Relaxed structures: amorphous Si73K27 oxide

A learned potential made each cell by melting and quenching, and DFT then relaxed it at 0 K.

A cell of the glass, with its volume free (K10O59Si27), relaxed in r2SCAN+rVV10:
96
Lattice="11.4352 0 0 0 11.4352 0 0 0 11.4352" pbc="T T T"
Si 0.099 5.032 0.09
Si 6.033 6.573 0.067
O 1.329 6 0.174
Si 6.119 3.795 0.294
K 3.558 9.25 0.448
O 2.58 2.207 0.505
O 5.174 2.524 0.568
O 5.376 5.169 0.725
O 10.172 5.721 0.729
Si 1.026 2.17 0.941
O 0.337 3.626 0.935
O 8.888 8.051 0.927
Si 8.746 6.395 0.986
O 5.74 7.807 0.965
O 7.506 3.559 1.146
K 0.351 8.228 1.304
K 6.453 10.442 1.392
K 3.108 5.952 2.215
O 0.961 1.517 2.415
O 8.149 5.834 2.405
Si 7.62 4.28 2.642
O 2.398 8.492 2.631
O 4.728 9.866 2.991
O 6.105 4.248 3.182
O 8.622 3.475 3.565
K 6.554 7.869 3.576
Si 3.447 9.164 3.6
Si 0.814 1.835 4.006
O 10.947 2.706 4.228
O 3.822 4.579 4.402
O 2.146 2.542 4.615
O 2.776 10.331 4.614
Si 5.417 4.185 4.676
O 3.919 7.968 4.71
O 0.584 0.402 4.758
K 5.077 0.379 4.854
Si 9.584 3.33 4.893
O 1.238 4.951 4.996
Si 2.551 4.009 5.261
O 10.032 4.888 5.277
O 6.191 5.503 5.324
O 7.202 10.089 5.274
O 5.556 2.845 5.456
Si 1.476 10.686 5.456
O 0.489 9.398 5.646
O 9.001 2.434 6.034
Si 11.425 5.276 5.997
K 9.448 11.281 6.137
O 0.131 6.858 6.319
Si 3.978 8.106 6.317
O 7.063 7.695 6.477
Si 6.687 9.317 6.542
Si 6.202 6.345 6.692
O 5.013 9.323 6.678
O 2.813 4.139 6.819
Si 0.822 8.242 6.751
O 2.456 8.164 6.935
O 1.92 11.136 6.949
O 4.654 6.793 7.002
O 3.266 1.9 7.39
O 0 4.42 7.386
K 6.917 2.387 7.491
O 6.755 5.414 7.914
O 7.355 9.963 7.899
Si 2.808 0.507 8.023
O 0.152 8.676 8.139
Si 3.28 3.34 8.256
O 4.41 4.518 8.537
O 4.115 11.126 8.476
Si 0.299 3.737 8.807
O 11.144 2.183 8.901
O 1.883 3.692 9.101
Si 5.765 5.069 9.154
O 1.906 0.743 9.348
O 11.024 10.977 9.332
K 2.63 6.703 9.412
O 6.607 0.301 9.529
Si 7.178 9.919 9.54
O 3.995 2.451 9.634
Si 0.198 9.426 9.584
Si 0.361 0.911 9.712
Si 5.093 11.174 9.747
O 7.817 8.331 9.777
O 11.043 4.567 10.015
O 5.418 6.435 9.978
O 6.477 3.925 10.119
O 5.602 9.645 10.066
O 1.558 9.295 10.336
O 10.441 8.708 10.458
K 8.718 1.735 10.687
O 8.308 10.36 10.823
Si 8.904 8.802 10.875
O 4.313 0.309 11.07
Si 3.934 1.916 11.121
O 0.201 1.221 11.313
O 7.618 6.1 11.311

A cell of the glass, with its volume free (K10O59Si27), relaxed in r2SCAN+rVV10:
96
Lattice="11.2697 0 0 0 11.2697 0 0 0 11.2697" pbc="T T T"
O 3.535 5.008 0.024
O 4.941 1.59 0.114
K 2.445 2.503 0.11
O 6.105 4.949 0.132
O 1.781 6.922 0.326
Si 7.939 8.565 0.267
O 11.257 9.579 0.315
O 8.868 0.6 0.532
Si 7.571 5.559 0.5
O 7.281 7.183 0.727
Si 7.691 10.841 0.927
Si 10.044 1.701 0.983
O 0.188 0.825 1.086
K 10.573 5.033 1.244
Si 2.578 5.728 1.16
Si 5.523 1.565 1.562
O 8.226 9.438 1.649
Si 0.204 10.555 1.556
O 6.565 0.29 1.801
O 1.724 4.632 1.894
O 7.923 5.023 2.044
O 6.416 2.833 2.071
O 3.599 6.546 2.146
O 1.621 10.152 2.234
O 9.745 2.538 2.264
O 4.358 1.404 2.749
O 10.348 10.396 2.707
Si 6.872 4.111 2.907
O 5.653 5.16 3.122
Si 4.49 6.214 3.421
K 7.728 7.48 3.494
O 10.309 7.703 3.455
O 4.92 10.281 3.68
Si 1.836 9.994 3.835
O 5.192 7.629 3.891
Si 10.339 9.212 3.872
Si 4.176 0.432 4.016
O 2.817 8.731 4.113
O 2.599 0.097 4.301
K 8.751 1.147 4.262
K 1.738 3.572 4.288
O 7.449 3.655 4.357
Si 4.395 8.93 4.416
O 3.646 5.652 4.673
O 0.479 9.685 4.653
O 9.018 9.665 4.754
O 4.76 1.104 5.356
K 10.217 5.843 5.419
Si 7.125 3.809 5.996
O 5.811 4.779 6.034
O 4.495 9.216 5.985
Si 4.268 5.247 6.146
Si 8.675 9.237 6.318
O 3.454 3.847 6.36
O 7.059 8.903 6.351
O 6.733 2.25 6.54
Si 5.474 1.239 6.805
O 8.343 4.372 6.793
O 9.617 8.091 6.821
O 0.971 5.295 6.947
K 1.447 8.339 6.909
O 2.058 1.685 6.997
O 4.104 6.565 7.045
Si 5.685 9.395 7.063
O 8.743 10.697 7.087
O 0.047 0.029 7.203
O 5.805 11.016 7.399
Si 3.124 2.787 7.527
O 4.512 2 7.898
Si 1.451 0.476 7.971
Si 9.929 11.191 8.04
Si 1.037 4.551 8.326
O 5.267 8.454 8.308
O 2.44 10.596 8.322
O 11.007 3.562 8.529
K 9.416 6.089 8.511
O 9.544 1.383 8.663
O 2.394 3.637 8.697
Si 4.408 7.026 8.677
O 4.919 5.375 8.99
O 2.783 7.315 9.029
O 0.837 1.283 9.322
O 10.145 10.188 9.277
Si 10.766 2.22 9.369
K 7.231 3.151 9.388
O 0.37 8.012 9.57
O 0.905 5.504 9.653
Si 1.543 6.953 9.99
K 4.346 10.34 10.158
Si 10.587 9.016 10.251
O 4.848 7.235 10.412
Si 4.872 5.623 10.612
O 9.238 8.189 10.648
O 8.651 5.169 10.724
O 10.348 2.582 10.889
O 7.15 9.901 10.897
